Crystal record: ZrTiVO (Immm)

This crystal was built from HfTi2O (Cmmm; itself a constructed crystal) by replacing Hf by Zr, then replacing 50% of the Ti by V in an ordered pattern.

How was it computed?
We optimised the atoms and lattice with plane-wave PBEsol in our DFT code, keeping the symmetry. For comparison we relaxed it with the hybrid HSE06 (our DFT code) and the machine-learned potential PET-OMat-S.

Computing times, on virtual CPUs of a shared AMD EPYC server
Method | k-points | One run
PBEsol (our DFT code) | 9×9×9 | 39 s on 1 CPU
rMS-RPBEl (VASP) | 9×9×9 | not given
r2SCAN (our DFT code) | 9×9×9 | 37 s on 1 CPU
HSE06 (our DFT code) | 7×7×7 | 38 s on 6 CPUs
PET-OMat-S | n/a | under 1 s on 1 CPU
PBEsol+DMFT (w2dynamics) | 10×10×10 | not given
One run is the wall time to compute the 8-atom cell from scratch, at fixed geometry with those k-points, plus any analysis of its bands, orbitals and charges, which differs between methods. DMFT's k-points and times are for primitive cells, which can have fewer atoms, and one run covers its bands and all the iterations of its loop.

HSE06 tends to make a metal's bands too wide and its moments too large, so a GGA is often nearer to measurement. The density of states is a broadened average over interpolated bands, and can be 20% or more from the value at the Fermi level itself.

Where are the atoms?
data_ZrTiVO
_symmetry_space_group_name_H-M 'Immm'
_symmetry_Int_Tables_number 71
_cell_length_a 4.56
_cell_length_b 5.842
_cell_length_c 8.19
_cell_angle_alpha 90
_cell_angle_beta 90
_cell_angle_gamma 90
loop_
_atom_site_label
_atom_site_fract_x
_atom_site_fract_y
_atom_site_fract_z
O1 0 0.247 0.5
Ti1 0.5 0 0.178
V1 0 0 0.3272
Zr1 0 0.2512 0

What is known of its stability?
At 0 K, PBEsol finds no imaginary vibration at the zone centre.

What does the calculation predict?
Property | PBEsol | HSE06 | PET-OMat-S
Formation energy (eV/atom) | −1.321 | −1.311 | n/a
Volume per atom (Å³) | 13.64 | 13.78 | 14.90
Bulk modulus (GPa) | 171 | n/a | 124
Density of states within 0.4 eV of E_F (states/eV per atom) | 0.84 | 0.44 | n/a
Shear modulus (GPa) | 44 | n/a | 40
Debye temperature from elasticity (K) | 372 | n/a | 357

It has no band gap in PBEsol, and the states at the Fermi level are mainly V d, Zr d and Ti d. It has none in HSE06 either. r2SCAN in our DFT code disagrees on the shear modulus, giving 73 GPa. Dynamical mean-field theory (PBEsol+DMFT in w2dynamics; U = 4.6 eV and J = 0.57 eV on Ti d; U = 5.8 eV and J = 0.64 eV on V d; a static U of 8 eV on O p) describes the paramagnet at 600 K. Such results depend on U and J, and some true Mott insulators stay metals. The paramagnet is a Fermi liquid. It has a mass enhancement of 1.3 and no large unscreened d moment.